Relaxed structures from a DFT study of interstitial O near the interface of SiO2 on Si3N4

They can include metastable forms and reference structures, such as a clean host or a free molecule. Learned potentials proposed many of the starting structures, and made any amorphous part.

A periodic cell (H11N81O76Si97), relaxed in r2SCAN:
265
Lattice="11.3 0 0 0 11.3 0 0.0291 0.0511 25.4063" pbc="T T T"
O 6.308 10.13 0.136
Si 6.885 8.613 0.241
N 1.801 6.451 0.332
Si 3.228 9.714 0.299
O 10.517 10.58 0.305
O 8.988 5.903 0.382
N 10.732 7.85 0.42
Si 9.635 2.242 0.668
O 4.997 5.911 0.797
N 4.194 8.35 0.813
O 11.095 2.929 0.905
N 1.682 9.256 0.854
Si 1.166 2.002 1.045
Si 6.126 4.788 1.088
N 3.782 11.135 1.08
N 8.316 3.092 1.288
Si 3.483 3.818 1.326
Si 5.515 10.904 1.278
Si 10.013 6.614 1.41
N 6.272 1.033 1.612
O 2.559 2.53 1.681
N 5.091 3.503 1.731
N 9.263 0.855 1.804
N 6.635 7.959 1.827
Si 10.623 11.119 1.868
N 11.205 5.499 1.997
Si 1.529 6.121 1.953
Si 7.782 1.588 2.067
N 0.678 0.874 2.206
N 2.721 4.957 2.331
N 7.111 5.275 2.435
Si 5.036 8.408 2.37
Si 1.307 9.184 2.555
Si 5.524 2.147 2.726
Si 8.042 3.887 2.797
N 10.984 9.761 2.837
N 5.209 10.048 2.798
N 9.152 7.111 2.898
H 10.271 9.044 2.931
Si 3.758 11.011 2.88
Si 7.396 6.92 2.953
N 1.476 7.536 3.059
N 7.085 2.537 3.407
Si 10.977 4.619 3.456
H 3.619 6.879 3.453
N 2.38 10.176 3.5
N 4.309 1.257 3.633
N 0.873 3.426 3.737
N 9.489 3.85 3.74
N 4.397 7.479 3.678
Si 0.702 1.695 3.815
Si 2.38 4.24 3.843
H 9.724 1.898 4.073
N 10.448 1.286 4.418
Si 9.653 6.727 4.538
N 11.156 6.002 4.641
N 6.814 7.38 4.578
N 2.408 5.667 4.725
Si 1.339 6.922 4.712
N 1.95 1.141 4.89
N 3.432 3.524 4.986
Si 3.516 1.861 5.099
N 8.433 5.56 5.114
Si 1.875 10.715 5.082
H 7.405 2.461 5.198
Si 5.229 7.208 5.152
Si 9.018 4.025 5.456
N 0.302 10.421 5.649
Si 10.253 0.324 5.755
N 9.251 7.788 5.844
Si 7.774 6.847 5.921
N 8.046 2.718 5.96
Si 3.298 4.987 5.956
N 4.853 5.672 6.027
N 1.845 7.707 6.199
N 3.051 10.149 6.231
N 8.888 10.699 6.255
H 10.852 4.992 6.364
H 5.53 10.681 6.419
N 5.049 8.282 6.544
N 4.155 1.542 6.684
N 10.164 4.305 6.652
Si 3.34 8.53 6.791
Si 9.267 9.102 6.877
Si 4.256 11.139 6.966
N 10.707 0.878 7.285
N 2.266 5.178 7.364
Si 5.77 5.285 7.446
N 6.989 6.562 7.4
Si 0.33 10.661 7.354
Si 7.442 2.506 7.547
N 6.037 3.557 7.653
Si 1.815 6.801 7.729
N 7.674 9.178 7.736
Si 7.957 10.914 7.738
Si 6.312 8.147 7.84
N 6.77 0.887 7.914
N 10.729 9.308 7.926
N 1.599 0.229 8.124
Si 4.649 2.562 8.087
Si 10.23 3.816 8.248
N 0.567 3.181 8.279
N 3.149 7.699 8.324
Si 0.497 1.515 8.394
N 8.895 2.744 8.508
Si 1.94 4.085 8.632
N 4.185 10.856 8.694
N 3.246 3.109 8.878
N 4.883 5.56 8.87
N 0.556 6.959 8.914
Si 5.632 0.39 9.23
N 8.847 11.189 9.184
Si 0.202 8.612 9.268
N 5.605 8.163 9.448
Si 2.552 10.988 9.419
Si 4.279 7.039 9.456
Si 9.358 1.493 9.589
N 10.199 4.881 9.592
H 5.259 5 9.628
N 5.066 1.873 9.716
N 1.646 9.566 9.847
N 11.036 1.303 9.951
H 9.373 4.814 10.169
N 1.707 4.871 10.164
Si 0.231 5.763 10.197
N 6.437 10.674 10.298
Si 3.529 2.32 10.416
N 2.348 1.028 10.63
Si 8.022 11.196 10.675
N 10.845 8.677 10.847
Si 5.831 9.165 10.814
N 8.392 1.598 10.986
N 3.863 6.552 11.072
H 8.742 7.036 11.076
Si 0.581 0.893 11.353
Si 2.922 5.068 11.361
Si 1.1 9.234 11.437
N 3.655 3.508 11.712
N 11.144 6.268 11.832
Si 9.938 7.546 11.76
N 4.398 9.259 11.826
O 6.959 8.764 11.95
N 0.78 10.69 12.236
N 8.631 10.775 12.244
Si 3.74 7.726 12.351
N 1.996 8.057 12.382
Si 9.028 1.19 12.502
N 10.724 1.647 12.593
O 2.222 5.462 12.79
O 5.541 4.836 12.933
Si 1.123 6.651 12.927
Si 7.349 9.969 13.014
O 3.068 0.084 13.131
Si 4.423 10.479 13.081
N 6.004 11.102 13.072
Si 4.508 3.592 13.26
N 9.624 8.206 13.309
H 10.158 9.059 13.451
O 5.399 2.306 13.639
O 7.998 1.648 13.697
Si 1.622 10.81 13.715
N 4.704 7.21 13.819
Si 6.019 6.041 13.914
O 7.478 6.806 13.88
Si 6.465 1.175 14.009
Si 0.066 1.929 14.132
O 1.15 3.12 14.2
O 0.792 6.925 14.498
Si 8.438 7.987 14.516
O 0.873 0.605 14.603
O 3.572 3.799 14.612
O 1.457 9.482 14.61
O 4.036 10.033 14.626
N 7.574 9.483 14.656
O 10.214 2.179 15.22
O 6.263 5.173 15.28
Si 2.234 3.301 15.41
Si 4.526 7.856 15.44
Si 1.493 8.083 15.416
O 6.397 0.553 15.524
N 4.928 9.489 15.583
O 2.986 7.615 15.821
Si 6.46 10.232 15.809
O 9.11 7.791 15.971
O 2.466 1.869 16.193
O 1.526 4.338 16.485
O 5.61 7.263 16.501
Si 6.408 5.869 16.729
Si 10.25 1.987 16.82
O 10.557 5.831 16.816
O 0.78 8.302 16.843
O 8.793 1.462 17.237
Si 9.342 6.807 17.234
Si 1.756 0.898 17.338
O 0.15 1.019 17.274
O 7.899 6.048 17.337
Si 0.204 4.664 17.41
O 6.626 10.025 17.416
O 10.523 3.393 17.535
O 2.002 10.573 17.451
O 5.572 4.962 17.714
Si 1.237 9.265 18.078
O 4.844 2.684 18.407
O 4.491 0.076 18.739
O 2.38 1.539 18.691
Si 8.086 1.768 18.653
O 7.434 3.25 18.685
O 9.702 7.534 18.653
O 11.132 9.736 18.745
Si 5.997 10.767 18.73
Si 5.922 3.83 18.783
O 0.58 5.079 18.911
O 6.89 0.77 18.954
Si 3.934 1.561 19.129
O 2.106 8.373 19.157
Si 10.036 8.856 19.556
O 9.201 1.459 19.77
O 8.627 9.585 19.837
O 6.106 9.828 20.049
O 5.8 4.609 20.187
O 3.87 6.538 20.168
Si 2.537 7.446 20.445
Si 0.766 4.944 20.507
O 3.964 2.055 20.671
O 1.862 3.766 20.701
O 1.36 6.41 20.922
Si 7.457 9.827 20.948
Si 4.866 5.596 21.064
O 10.692 8.731 21.05
Si 9.056 0.973 21.308
O 10.688 4.536 21.319
Si 3.165 3.203 21.483
O 7.763 11.303 21.591
O 10.332 0.059 21.669
O 2.923 8.426 21.691
O 4.012 4.517 21.931
O 5.798 6.538 21.969
O 8.987 2.402 22.074
O 7.354 8.678 22.077
Si 10.911 9.933 22.15
O 1.186 10.244 22.38
Si 10.078 3.54 22.489
O 2.697 2.433 22.802
Si 6.831 7.365 22.891
O 11.316 2.648 22.999
Si 2.243 9.163 22.95
O 8.097 6.423 23.276
O 10.175 9.417 23.49
Si 1.443 2.909 23.67
O 9.378 4.306 23.741
O 1.474 4.594 23.724
O 1.312 8.108 23.77
O 3.693 6.525 23.998
O 3.271 9.784 24.053
N 6.128 7.758 24.402
Si 8.341 5.328 24.455
Si 2.552 5.484 24.567
H 9.524 1.803 24.707
O 1.543 1.854 24.9
O 6.921 4.737 25.026
Si 4.711 7.151 25.134
Si 9.977 9.254 25.079
O 3.363 4.218 25.181
O 8.455 8.88 25.341
Si 1.087 7.971 25.362

A periodic cell (H11N81O76Si97, charge +2), relaxed in r2SCAN:
265
Lattice="11.3 0 0 0 11.3 0 0.0291 0.0511 25.4063" pbc="T T T"
O 6.32 10.137 0.116
Si 6.893 8.618 0.228
N 1.82 6.472 0.315
Si 3.24 9.734 0.288
O 10.516 10.589 0.348
O 8.972 5.938 0.389
N 10.75 7.866 0.426
Si 9.662 2.248 0.687
O 4.991 5.925 0.802
N 4.202 8.367 0.8
O 11.113 2.946 0.939
N 1.694 9.275 0.853
Si 1.178 2.009 1.062
Si 6.125 4.804 1.088
N 3.799 11.151 1.07
N 8.326 3.093 1.271
Si 3.496 3.828 1.309
Si 5.535 10.914 1.259
Si 10.03 6.623 1.395
N 6.291 1.041 1.6
O 2.578 2.541 1.68
N 5.101 3.514 1.725
N 6.648 7.967 1.815
N 9.295 0.878 1.863
Si 1.548 6.134 1.93
Si 10.642 11.126 1.902
N 11.227 5.508 1.969
Si 7.798 1.594 2.064
N 0.696 0.885 2.233
N 2.743 4.975 2.319
Si 5.05 8.42 2.346
N 7.123 5.281 2.43
Si 1.329 9.191 2.551
Si 5.543 2.158 2.707
Si 8.058 3.892 2.774
N 5.229 10.056 2.784
Si 7.42 6.926 2.923
N 9.175 7.109 2.889
H 10.303 9.047 2.942
N 11.013 9.772 2.88
Si 3.783 11.019 2.859
N 1.497 7.541 3.048
N 7.099 2.549 3.401
Si 11.007 4.61 3.411
H 3.669 6.848 3.413
N 2.409 10.183 3.498
N 4.333 1.262 3.617
N 0.908 3.434 3.727
N 9.522 3.844 3.698
N 4.412 7.486 3.655
Si 0.733 1.712 3.823
Si 2.41 4.249 3.824
H 9.727 1.763 4.059
N 10.512 1.315 4.503
Si 9.691 6.709 4.509
N 11.186 5.98 4.618
N 6.852 7.36 4.562
N 2.424 5.662 4.73
Si 1.353 6.912 4.681
N 1.986 1.156 4.894
N 3.471 3.533 4.967
Si 3.549 1.873 5.062
H 7.49 2.435 5.125
N 8.495 5.534 5.127
Si 5.258 7.21 5.109
Si 1.917 10.733 5.065
Si 9.092 3.993 5.411
N 0.389 10.456 5.73
Si 10.353 0.34 5.829
N 9.298 7.78 5.819
N 8.124 2.68 5.906
Si 3.319 4.977 5.943
Si 7.821 6.83 5.889
N 4.858 5.695 6.006
H 5.568 10.728 6.149
N 1.846 7.685 6.185
N 3.051 10.152 6.25
H 10.956 4.895 6.329
N 8.986 10.705 6.272
N 5.074 8.299 6.495
N 10.259 4.214 6.613
N 4.186 1.542 6.656
Si 3.352 8.517 6.737
Si 9.347 9.092 6.842
Si 4.345 11.124 6.839
N 10.798 0.846 7.4
N 2.301 5.119 7.4
Si 5.817 5.269 7.366
N 7.024 6.552 7.36
Si 0.465 10.674 7.435
Si 7.467 2.483 7.454
N 6.065 3.546 7.519
Si 1.825 6.768 7.704
N 7.738 9.165 7.714
Si 8.038 10.888 7.716
N 6.848 0.843 7.802
Si 6.359 8.143 7.752
N 10.798 9.312 7.918
Si 4.678 2.574 8.018
Si 10.243 3.795 8.227
N 3.164 7.686 8.269
N 1.683 0.277 8.374
N 0.56 3.143 8.398
Si 0.517 1.492 8.548
N 8.881 2.744 8.496
N 4.331 10.807 8.553
Si 1.964 4.021 8.677
N 4.92 5.487 8.809
N 0.583 6.95 8.931
N 3.249 2.976 8.959
Si 5.723 0.403 9.098
Si 0.218 8.592 9.243
N 8.857 11.199 9.23
Si 4.311 6.986 9.315
N 5.642 8.094 9.345
Si 2.806 10.865 9.46
Si 9.268 1.536 9.625
N 5.304 1.948 9.585
N 10.177 4.872 9.564
H 5.364 4.994 9.578
H 9.257 5.076 9.927
N 1.679 9.542 9.866
N 10.976 1.341 10.128
N 1.657 4.831 10.181
Si 0.198 5.751 10.184
N 6.417 10.648 10.223
Si 3.846 2.281 10.448
Si 5.75 9.149 10.644
Si 7.958 11.167 10.676
N 10.746 8.758 10.802
N 3.319 0.618 10.902
N 3.77 6.588 10.91
N 8.262 1.58 11.004
H 8.67 7.106 11.079
Si 2.898 5.091 11.298
Si 0.964 9.322 11.381
N 4.18 9.376 11.419
Si 11.167 0.762 11.651
N 3.698 3.563 11.698
N 11.075 6.306 11.82
Si 9.877 7.602 11.756
Si 3.444 7.916 11.925
O 6.647 8.726 11.966
Si 4.059 10.949 12.211
N 1.796 8.131 12.286
N 0.729 10.767 12.283
N 8.319 10.78 12.334
Si 8.6 1.207 12.613
O 2.236 5.559 12.731
N 10.282 1.556 12.849
Si 1.062 6.679 12.907
N 5.637 11.138 12.946
Si 6.953 9.97 12.998
O 5.437 4.853 13.221
N 9.541 8.292 13.316
Si 4.291 3.658 13.353
H 9.985 9.2 13.407
N 4.095 7.791 13.543
O 3.053 11.05 13.494
O 7.558 1.729 13.723
O 4.986 2.269 13.724
O 7.517 6.763 13.828
Si 1.51 10.741 13.851
Si 6.057 1.133 14.003
Si 6.169 5.945 14.137
O 0.941 3.016 14.206
Si 11.126 1.854 14.299
N 4.899 7.253 14.315
O 0.826 6.883 14.51
Si 8.333 8.052 14.516
O 3.302 3.908 14.641
N 7.219 9.421 14.635
O 0.651 0.506 14.675
O 1.421 9.391 14.678
O 10.017 2.175 15.382
Si 2.003 3.297 15.438
O 6.09 0.507 15.494
Si 1.435 8.018 15.516
O 6.37 5.346 15.589
O 4.697 9.575 15.689
Si 4.455 8.015 15.911
Si 6.196 10.227 15.862
O 2.93 7.591 16.03
O 8.921 7.828 16
O 2.301 1.869 16.19
O 1.271 4.315 16.487
O 10.388 5.861 16.843
O 5.519 7.417 16.945
O 0.675 8.296 16.899
Si 10.091 1.99 16.988
Si 6.352 6.017 17.071
Si 9.261 6.913 17.323
Si 1.646 0.915 17.392
O 0.042 1.063 17.373
O 8.649 1.405 17.354
O 1.917 10.59 17.428
Si 11.304 4.683 17.479
O 6.46 10.107 17.45
O 10.313 3.425 17.659
O 7.824 6.217 17.658
O 5.454 5.015 17.877
Si 1.173 9.29 18.119
O 4.756 2.676 18.397
O 2.296 1.561 18.715
O 7.33 3.265 18.729
O 9.732 7.653 18.678
O 4.373 0.07 18.82
Si 7.962 1.776 18.768
O 11.107 9.833 18.791
Si 5.887 10.792 18.831
Si 5.812 3.81 18.875
O 0.463 5.122 18.939
O 6.754 0.802 19.088
Si 3.847 1.579 19.169
O 2.076 8.392 19.152
Si 10.009 8.96 19.613
O 9.105 1.49 19.85
O 8.582 9.659 19.859
O 6.056 9.819 20.108
O 3.829 6.546 20.189
O 5.699 4.538 20.298
Si 0.7 4.978 20.538
Si 2.501 7.467 20.461
O 3.909 2.114 20.685
O 1.807 3.804 20.693
O 1.31 6.446 20.926
Si 7.422 9.847 20.998
Si 4.798 5.606 21.125
O 10.672 8.803 21.086
Si 8.996 1 21.395
O 10.637 4.558 21.358
Si 3.092 3.244 21.511
O 10.298 0.112 21.716
O 2.894 8.469 21.678
O 7.715 11.312 21.667
O 3.903 4.568 21.999
O 5.773 6.55 21.974
O 8.928 2.432 22.146
O 7.363 8.665 22.086
Si 10.905 9.998 22.194
O 1.183 10.303 22.397
Si 10.046 3.554 22.533
O 2.64 2.43 22.801
Si 6.828 7.354 22.894
O 11.284 2.648 23.013
Si 2.236 9.208 22.95
O 8.088 6.403 23.262
O 10.178 9.461 23.523
Si 1.406 2.908 23.692
O 1.448 4.594 23.746
O 9.393 4.315 23.805
O 1.31 8.145 23.763
O 3.696 6.534 23.985
O 3.278 9.811 24.044
N 6.133 7.755 24.401
Si 8.334 5.34 24.47
Si 2.554 5.489 24.551
H 9.576 1.769 24.74
O 1.523 1.846 24.914
O 6.913 4.748 25.031
Si 4.71 7.158 25.127
Si 9.983 9.27 25.104
O 3.37 4.224 25.165
O 8.465 8.878 25.349
Si 1.1 7.991 25.354

A periodic cell (H11N81O76Si97, charge +2), relaxed in r2SCAN:
265
Lattice="11.3 0 0 0 11.3 0 0.0291 0.0511 25.4063" pbc="T T T"
O 6.303 10.136 0.128
Si 6.878 8.618 0.229
N 1.804 6.467 0.325
Si 3.21 9.724 0.291
O 10.515 10.584 0.312
O 8.987 5.896 0.379
N 10.724 7.863 0.424
Si 9.644 2.243 0.659
O 4.989 5.933 0.802
N 4.189 8.362 0.806
O 11.084 2.947 0.94
N 1.676 9.263 0.868
Si 1.156 2.016 1.046
Si 6.113 4.801 1.069
N 3.777 11.138 1.09
N 8.303 3.078 1.252
Si 3.48 3.825 1.312
Si 5.511 10.908 1.264
Si 10.02 6.611 1.39
N 6.261 1.034 1.606
O 2.556 2.538 1.677
N 5.088 3.512 1.725
N 9.273 0.863 1.834
N 6.637 7.967 1.833
Si 1.543 6.133 1.943
Si 10.631 11.115 1.865
Si 7.776 1.581 2.043
N 11.218 5.513 1.99
N 0.675 0.885 2.219
N 2.729 4.965 2.332
N 7.111 5.27 2.425
Si 5.03 8.401 2.356
Si 1.309 9.187 2.561
Si 5.523 2.156 2.715
Si 8.04 3.874 2.749
N 5.199 10.046 2.787
Si 7.41 6.908 2.919
N 9.159 7.082 2.915
H 10.275 9.047 2.92
N 10.987 9.768 2.856
Si 3.756 11.022 2.881
N 1.494 7.54 3.065
N 7.091 2.537 3.392
Si 10.99 4.622 3.43
H 3.665 6.842 3.449
N 2.386 10.181 3.506
N 4.312 1.261 3.634
N 0.882 3.435 3.745
N 9.483 3.876 3.703
N 4.428 7.461 3.683
Si 0.709 1.704 3.82
Si 2.394 4.243 3.84
H 9.688 1.602 3.892
N 10.465 1.317 4.465
Si 9.692 6.735 4.544
N 11.184 5.995 4.646
N 6.86 7.268 4.599
N 2.437 5.668 4.733
Si 1.365 6.921 4.705
N 1.952 1.144 4.907
N 3.437 3.517 4.995
Si 3.526 1.853 5.101
Si 1.893 10.715 5.083
H 7.404 2.414 5.187
N 8.532 5.532 5.249
Si 5.249 7.149 5.151
Si 9.052 3.922 5.403
N 0.332 10.397 5.672
Si 10.289 0.303 5.766
N 8.051 2.669 5.948
N 9.275 7.792 5.855
Si 3.308 4.97 5.962
N 4.872 5.645 6.04
Si 7.821 6.84 5.977
N 1.86 7.704 6.202
N 3.083 10.145 6.229
H 10.925 4.898 6.284
N 8.924 10.686 6.277
H 5.559 10.643 6.438
N 5.074 8.239 6.541
N 10.228 4.223 6.598
N 4.184 1.526 6.684
Si 3.352 8.527 6.774
Si 9.31 9.096 6.907
Si 4.287 11.127 6.975
N 10.751 0.863 7.292
N 2.276 5.172 7.372
N 7.011 6.548 7.431
Si 0.375 10.643 7.371
Si 7.459 2.48 7.544
Si 5.799 5.258 7.457
N 6.062 3.535 7.653
Si 1.825 6.801 7.729
N 7.706 9.163 7.754
Si 7.987 10.902 7.753
N 6.8 0.866 7.925
Si 6.346 8.133 7.868
N 10.766 9.302 7.959
Si 4.666 2.544 8.089
N 1.638 0.215 8.152
Si 10.232 3.813 8.244
N 0.565 3.18 8.268
N 3.179 7.695 8.312
Si 0.531 1.497 8.402
N 8.919 2.73 8.498
Si 1.96 4.079 8.64
N 4.221 10.841 8.704
N 3.251 3.081 8.88
N 4.898 5.537 8.863
N 0.593 6.963 8.937
Si 5.663 0.376 9.246
N 8.89 11.185 9.193
Si 0.244 8.616 9.307
Si 4.299 7.015 9.448
Si 2.601 10.975 9.445
N 5.621 8.145 9.461
Si 9.402 1.49 9.599
N 10.201 4.901 9.557
H 5.252 4.972 9.628
N 5.093 1.865 9.714
N 1.704 9.547 9.873
N 11.094 1.304 9.966
H 9.344 4.895 10.094
N 1.694 4.831 10.172
Si 0.24 5.759 10.203
N 6.478 10.655 10.302
Si 3.565 2.303 10.43
N 2.414 0.998 10.679
Si 8.062 11.191 10.69
Si 5.881 9.141 10.829
N 10.9 8.698 10.892
N 8.438 1.592 10.991
N 3.853 6.505 11.038
H 8.787 7.066 11.042
Si 0.645 0.883 11.389
Si 2.917 5.027 11.365
Si 1.166 9.229 11.478
N 3.661 3.485 11.719
N 11.16 6.267 11.833
Si 9.963 7.558 11.773
O 7.043 8.74 11.921
N 4.466 9.19 11.879
Si 3.753 7.659 12.314
N 0.927 10.695 12.278
N 8.694 10.771 12.253
N 2.032 8.027 12.408
Si 9.082 1.193 12.51
N 10.781 1.625 12.599
O 2.234 5.437 12.793
O 5.584 4.759 12.936
Si 1.137 6.623 12.947
Si 7.428 9.931 13.002
N 6.078 11.07 13.042
Si 4.58 10.299 13.223
Si 4.512 3.55 13.276
N 9.604 8.189 13.324
O 3.233 11.126 13.473
O 5.394 2.246 13.6
H 10.209 8.971 13.557
O 8.031 1.659 13.679
N 4.716 7.126 13.743
Si 1.668 10.76 13.82
Si 6.037 5.968 13.909
O 7.494 6.728 13.871
Si 6.505 1.165 13.971
Si 0.111 1.926 14.148
O 1.196 3.112 14.19
O 0.791 6.886 14.514
Si 8.421 7.922 14.53
O 0.908 0.596 14.628
O 3.596 3.767 14.63
O 1.417 9.421 14.648
N 7.49 9.391 14.64
N 4.764 9.632 14.998
O 10.241 2.211 15.199
O 6.183 5.189 15.327
Si 4.495 7.864 15.272
Si 2.237 3.309 15.441
O 6.421 0.535 15.48
Si 1.472 8.035 15.463
Si 6.363 10.217 15.704
O 3.009 7.626 15.774
O 3.878 10.303 15.859
O 9.115 7.791 15.972
O 2.408 1.891 16.249
O 5.614 7.413 16.354
O 1.52 4.389 16.465
Si 6.329 5.972 16.735
Si 10.223 2.02 16.806
O 10.506 5.817 16.819
O 0.802 8.248 16.898
O 8.732 1.56 17.154
Si 9.306 6.802 17.249
O 0.071 0.995 17.262
O 7.825 6.114 17.324
O 6.243 9.95 17.285
Si 1.676 0.916 17.39
Si 0.202 4.686 17.416
O 10.556 3.395 17.548
O 1.916 10.597 17.532
O 5.46 5.138 17.759
Si 1.19 9.267 18.125
O 4.687 2.789 18.354
Si 7.968 1.8 18.552
O 7.279 3.268 18.587
Si 5.829 10.779 18.648
O 6.822 0.719 18.72
O 2.259 1.6 18.739
Si 5.795 3.906 18.744
O 9.655 7.506 18.672
O 11.056 9.711 18.738
O 4.369 0.159 18.757
O 0.582 5.125 18.909
Si 3.829 1.648 19.126
O 2.067 8.397 19.203
Si 9.96 8.846 19.558
O 9.051 1.5 19.704
O 8.541 9.575 19.782
O 6.017 9.846 19.961
O 5.723 4.609 20.188
O 3.83 6.561 20.205
Si 0.734 4.977 20.511
Si 2.499 7.468 20.482
O 3.941 2.124 20.666
O 1.833 3.807 20.723
Si 7.361 9.848 20.874
O 1.315 6.44 20.956
Si 4.825 5.609 21.087
O 10.601 8.741 21.056
Si 8.962 0.995 21.24
O 10.649 4.549 21.301
Si 3.132 3.241 21.504
O 7.66 11.332 21.504
O 10.235 0.069 21.604
O 2.891 8.461 21.716
O 8.945 2.412 22.033
O 3.973 4.549 21.981
O 5.789 6.529 21.98
O 7.273 8.713 22.03
Si 10.835 9.964 22.125
O 1.113 10.272 22.365
Si 10.035 3.544 22.456
O 2.659 2.441 22.805
Si 6.814 7.393 22.867
Si 2.187 9.213 22.945
O 11.27 2.658 22.993
O 8.098 6.479 23.279
O 10.121 9.461 23.487
Si 1.398 2.913 23.66
O 9.337 4.309 23.717
O 1.44 4.596 23.745
O 1.274 8.148 23.776
O 3.678 6.538 23.99
O 3.221 9.829 24.055
Si 8.33 5.353 24.431
N 6.118 7.771 24.396
Si 2.539 5.489 24.551
H 9.563 1.773 24.708
O 1.499 1.86 24.9
O 6.91 4.766 25.017
Si 4.701 7.159 25.117
Si 9.964 9.265 25.07
O 3.364 4.233 25.174
Si 1.077 7.983 25.362
O 8.452 8.884 25.376
